Relaxed surfaces of PrAgGe (P63mc)

Miller indices refer to the conventional cell with roughly a = 4.5 Å, c = 7.8 Å. A slab's termination, or an adsorbate's site, needn't be the most stable one. Unless it was free, the lattice is the bulk crystal's, which may come from another functional.

A (10-12) slab (8 Ag, 8 Ge and 8 Pr atoms), relaxed in RPBE with the first 12 atoms held:
24
Lattice="4.6219 0 0 0 11.214 0 0 0 25.2252" pbc="T T F"
Ag 0 8.611 10.583
Ge 2.311 3.32 10.905
Pr 0 5.437 11.158
Pr 2.311 11.044 11.158
Ag 0 2.051 11.517
Ge 2.311 7.974 11.839
Ag 2.311 5.753 13.386
Ge 0 0.462 13.708
Pr 2.311 2.58 13.961
Pr 0 8.187 13.961
Ag 2.311 10.408 14.32
Ge 0 5.117 14.642
Ag 2.311 0.427 7.968
Ge 0 6.266 8.157
Pr 2.311 8.238 8.379
Pr 0 2.762 8.503
Ag 2.311 5.044 8.744
Ge 0 10.855 8.972
Ge 2.311 8.659 16.341
Ag 0 3.186 16.457
Pr 2.311 5.535 16.61
Pr 0 0.043 16.751
Ge 2.311 2.086 17.083
Ag 0 7.995 17.283

A (10-12) slab (8 Ag, 8 Ge and 8 Pr atoms), relaxed in RPBE with the first 12 atoms held:
24
Lattice="4.6219 0 0 0 11.214 0 0 0 25.2252" pbc="T T F"
Ag 2.311 0.427 6.718
Ge 0 6.266 6.907
Pr 2.311 8.238 7.129
Pr 0 2.762 7.253
Ag 2.311 5.044 7.494
Ge 0 10.855 7.722
Ag 0 8.611 9.333
Ge 2.311 3.32 9.655
Pr 0 5.437 9.908
Pr 2.311 11.044 9.908
Ag 0 2.051 10.267
Ge 2.311 7.974 10.589
Ag 2.311 5.879 12.133
Ge 0 0.358 12.313
Pr 2.311 2.689 12.737
Pr 0 8.386 12.738
Ge 0 5.153 13.284
Ag 2.311 10.749 13.405
Ge 2.311 8.697 15.1
Ag 0 3.286 15.191
Pr 2.311 5.629 15.313
Pr 0 0.156 15.593
Ge 2.311 2.139 15.81
Ag 0 8.094 16.093

A (10-12) slab (8 Ag, 8 Ge and 8 Pr atoms), relaxed in RPBE with the first 12 atoms held:
24
Lattice="4.6219 0 0 0 11.214 0 0 0 25.2252" pbc="T T F"
Ag 0 7.995 6.693
Ge 2.311 2.086 6.892
Pr 0 0.043 7.224
Pr 2.311 5.535 7.365
Ag 0 3.186 7.519
Ge 2.311 8.659 7.634
Ge 0 5.117 9.333
Ag 2.311 10.408 9.655
Pr 2.311 2.58 10.014
Pr 0 8.187 10.014
Ge 0 0.462 10.267
Ag 2.311 5.753 10.589
Ge 2.311 7.88 12.22
Ag 0 1.932 12.454
Pr 0 5.306 12.725
Pr 2.311 10.903 12.813
Ge 2.311 3.099 13.252
Ag 0 8.407 13.544
Ge 0 10.737 15.029
Ag 2.311 4.972 15.214
Pr 0 2.656 15.473
Pr 2.311 8.146 15.679
Ge 0 6.176 15.773
Ag 2.311 0.298 16.015

A (10-12) slab with H added as an adsorbate (16 Ag, 16 Ge, 1 H and 16 Pr atoms), relaxed in RPBE with the first 24 atoms held:
49
Lattice="9.2438 0 0 0 11.214 0 0 0 25.2252" pbc="T T F"
Ag 0 7.995 6.693
Ag 4.622 7.995 6.693
Ge 2.311 2.086 6.892
Ge 6.933 2.086 6.892
Pr 0 0.043 7.224
Pr 4.622 0.043 7.224
Pr 2.311 5.535 7.365
Pr 6.933 5.535 7.365
Ag 0 3.186 7.519
Ag 4.622 3.186 7.519
Ge 2.311 8.659 7.634
Ge 6.933 8.659 7.634
Ge 0 5.117 9.333
Ge 4.622 5.117 9.333
Ag 2.311 10.408 9.655
Ag 6.933 10.408 9.655
Pr 2.311 2.58 10.014
Pr 6.933 2.58 10.014
Pr 0 8.187 10.014
Pr 4.622 8.187 10.014
Ge 0 0.462 10.267
Ge 4.622 0.462 10.267
Ag 2.311 5.753 10.589
Ag 6.933 5.753 10.589
Ge 2.311 7.887 12.213
Ge 6.933 7.895 12.203
Ag 4.63 1.935 12.466
Ag 9.235 1.935 12.466
Pr 4.648 5.302 12.732
Pr 9.217 5.302 12.732
Pr 2.311 10.894 12.812
Pr 6.933 10.91 12.811
Ge 2.311 3.134 13.179
Ge 6.933 3.101 13.272
Ag 4.625 8.411 13.545
Ag 9.241 8.411 13.545
Ge 0.018 10.734 15.025
Ge 4.604 10.734 15.025
Ag 2.311 5.068 15.119
Ag 6.933 4.928 15.257
Pr 0.158 2.649 15.51
Pr 4.464 2.649 15.51
Pr 2.311 8.201 15.702
Pr 6.933 8.159 15.677
Ge 4.631 6.202 15.759
Ge 9.235 6.202 15.759
Ag 6.933 0.334 15.966
Ag 2.311 0.279 16.121
H 2.311 2.093 16.656

A (10-12) slab with H added as an adsorbate (16 Ag, 16 Ge, 1 H and 16 Pr atoms), relaxed in RPBE with the first 24 atoms held:
49
Lattice="9.2438 0 0 0 11.214 0 0 0 25.2252" pbc="T T F"
Ag 2.311 0.427 6.718
Ag 6.933 0.427 6.718
Ge 0 6.266 6.907
Ge 4.622 6.266 6.907
Pr 2.311 8.238 7.129
Pr 6.933 8.238 7.129
Pr 0 2.762 7.253
Pr 4.622 2.762 7.253
Ag 2.311 5.044 7.494
Ag 6.933 5.044 7.494
Ge 0 10.855 7.722
Ge 4.622 10.855 7.722
Ag 0 8.611 9.333
Ag 4.622 8.611 9.333
Ge 2.311 3.32 9.655
Ge 6.933 3.32 9.655
Pr 0 5.437 9.908
Pr 4.622 5.437 9.908
Pr 2.311 11.044 9.908
Pr 6.933 11.044 9.908
Ag 0 2.051 10.267
Ag 4.622 2.051 10.267
Ge 2.311 7.974 10.589
Ge 6.933 7.974 10.589
Ag 2.33 5.927 12.197
Ag 6.914 5.927 12.197
Ge -0.001 0.349 12.302
Ge 4.622 0.329 12.283
Pr 2.343 2.725 12.716
Pr 6.9 2.727 12.716
Pr 4.623 8.389 12.737
Pr 9.243 8.406 12.731
Ge 0 5.086 13.196
Ge 4.622 5.157 13.358
Ag 2.314 10.81 13.435
Ag 6.929 10.816 13.443
Ag -0.001 3.117 15.064
Ge 2.267 8.73 15.102
Ge 6.977 8.728 15.098
Ag 4.623 3.265 15.225
Pr 2.129 5.605 15.39
Pr 7.115 5.606 15.39
Pr 4.618 0.048 15.621
Pr 0.003 11.204 15.649
Ge 2.319 2.027 15.757
Ge 6.925 2.02 15.754
Ag 4.622 7.942 15.947
Ag 0 7.946 16.191
H 0 6.105 16.606

A (10-12) slab with H added as an adsorbate (16 Ag, 16 Ge, 1 H and 16 Pr atoms), relaxed in RPBE with the first 24 atoms held:
49
Lattice="9.2438 0 0 0 11.214 0 0 0 25.2252" pbc="T T F"
Ag 2.311 0.427 6.718
Ag 6.933 0.427 6.718
Ge 0 6.266 6.907
Ge 4.622 6.266 6.907
Pr 2.311 8.238 7.129
Pr 6.933 8.238 7.129
Pr 0 2.762 7.253
Pr 4.622 2.762 7.253
Ag 2.311 5.044 7.494
Ag 6.933 5.044 7.494
Ge 0 10.855 7.722
Ge 4.622 10.855 7.722
Ag 0 8.611 9.333
Ag 4.622 8.611 9.333
Ge 2.311 3.32 9.655
Ge 6.933 3.32 9.655
Pr 0 5.437 9.908
Pr 4.622 5.437 9.908
Pr 2.311 11.044 9.908
Pr 6.933 11.044 9.908
Ag 0 2.051 10.267
Ag 4.622 2.051 10.267
Ge 2.311 7.974 10.589
Ge 6.933 7.974 10.589
Ag 2.311 5.801 12.08
Ag 6.933 5.825 12.101
Ge 0.007 0.39 12.361
Ge 4.615 0.39 12.361
Pr 0.1 8.331 12.749
Pr 4.522 8.331 12.749
Pr 6.932 2.602 12.754
Pr 2.311 2.666 12.762
Ag 6.933 10.42 13.068
Ge 0 5.158 13.301
Ge 4.622 5.158 13.301
Ag 2.311 10.794 13.56
Ge 2.312 8.647 15.076
Ag 0.008 3.291 15.198
Ag 4.613 3.291 15.197
Pr 6.933 5.645 15.291
Pr 2.311 5.659 15.295
Ge 6.934 8.861 15.277
Pr 4.874 0.139 15.506
Pr 8.989 0.139 15.505
Ge 2.311 2.04 15.659
Ge 6.932 2.314 15.937
Ag 0.012 8.084 16.074
Ag 4.613 8.084 16.074
H 2.318 1.376 17.119

A (10-12) slab with CO added as an adsorbate (16 Ag, 1 C, 16 Ge, 1 O and 16 Pr atoms), relaxed in RPBE with the first 24 atoms held:
50
Lattice="9.2438 0 0 0 11.214 0 0 0 25.2252" pbc="T T F"
Ag 0 7.995 6.693
Ag 4.622 7.995 6.693
Ge 2.311 2.086 6.892
Ge 6.933 2.086 6.892
Pr 0 0.043 7.224
Pr 4.622 0.043 7.224
Pr 2.311 5.535 7.365
Pr 6.933 5.535 7.365
Ag 0 3.186 7.519
Ag 4.622 3.186 7.519
Ge 2.311 8.659 7.634
Ge 6.933 8.659 7.634
Ge 0 5.117 9.333
Ge 4.622 5.117 9.333
Ag 2.311 10.408 9.655
Ag 6.933 10.408 9.655
Pr 2.311 2.58 10.014
Pr 6.933 2.58 10.014
Pr 0 8.187 10.014
Pr 4.622 8.187 10.014
Ge 0 0.462 10.267
Ge 4.622 0.462 10.267
Ag 2.311 5.753 10.589
Ag 6.933 5.753 10.589
Ge 2.302 7.915 12.189
Ge 6.927 7.913 12.184
Ag 0 1.913 12.519
Ag 4.626 1.936 12.486
Pr 4.634 5.273 12.728
Pr 9.237 5.285 12.726
Pr 2.313 10.927 12.811
Pr 6.922 10.931 12.788
Ge 6.938 3.132 13.176
Ge 2.304 3.167 13.153
Ag 4.617 8.389 13.522
Ag 9.23 8.402 13.526
Ge 4.624 10.713 14.998
Ge 0.013 10.751 14.973
Ag 2.307 5.061 15.136
Ag 6.923 4.951 15.176
Pr 0.136 2.708 15.624
Pr 4.413 2.662 15.598
Ge 4.628 6.223 15.727
Ge 9.219 6.235 15.718
Pr 2.302 8.185 15.692
Pr 6.919 8.174 15.68
Ag 2.321 0.245 16.001
Ag 6.939 0.297 15.951
C 2.424 2.392 17.087
O 1.45 2.552 17.817

A (10-12) slab with CO added as an adsorbate (16 Ag, 1 C, 16 Ge, 1 O and 16 Pr atoms), relaxed in RPBE with the first 24 atoms held:
50
Lattice="9.2438 0 0 0 11.214 0 0 0 25.2252" pbc="T T F"
Ag 0 7.995 6.693
Ag 4.622 7.995 6.693
Ge 2.311 2.086 6.892
Ge 6.933 2.086 6.892
Pr 0 0.043 7.224
Pr 4.622 0.043 7.224
Pr 2.311 5.535 7.365
Pr 6.933 5.535 7.365
Ag 0 3.186 7.519
Ag 4.622 3.186 7.519
Ge 2.311 8.659 7.634
Ge 6.933 8.659 7.634
Ge 0 5.117 9.333
Ge 4.622 5.117 9.333
Ag 2.311 10.408 9.655
Ag 6.933 10.408 9.655
Pr 2.311 2.58 10.014
Pr 6.933 2.58 10.014
Pr 0 8.187 10.014
Pr 4.622 8.187 10.014
Ge 0 0.462 10.267
Ge 4.622 0.462 10.267
Ag 2.311 5.753 10.589
Ag 6.933 5.753 10.589
Ge 2.319 7.894 12.196
Ge 6.925 7.894 12.196
Ag 0 1.866 12.522
Ag 4.622 1.949 12.46
Pr 0 5.267 12.712
Pr 4.622 5.313 12.722
Pr 2.337 10.913 12.822
Pr 6.907 10.913 12.822
Ge 2.318 3.114 13.229
Ge 6.926 3.114 13.229
Ag 0 8.36 13.505
Ag 4.622 8.417 13.544
Ge 0 10.702 14.902
Ge 4.622 10.754 15.051
Ag 2.313 5.009 15.175
Ag 6.931 5.009 15.175
Pr 4.622 2.665 15.506
Pr 0 2.688 15.557
Ge 0 6.231 15.723
Pr 2.314 8.197 15.682
Pr 6.929 8.197 15.682
Ge 4.622 6.214 15.755
Ag 2.271 0.375 16.009
Ag 6.972 0.375 16.009
C 0 1.382 17.788
O 0 0.885 18.843
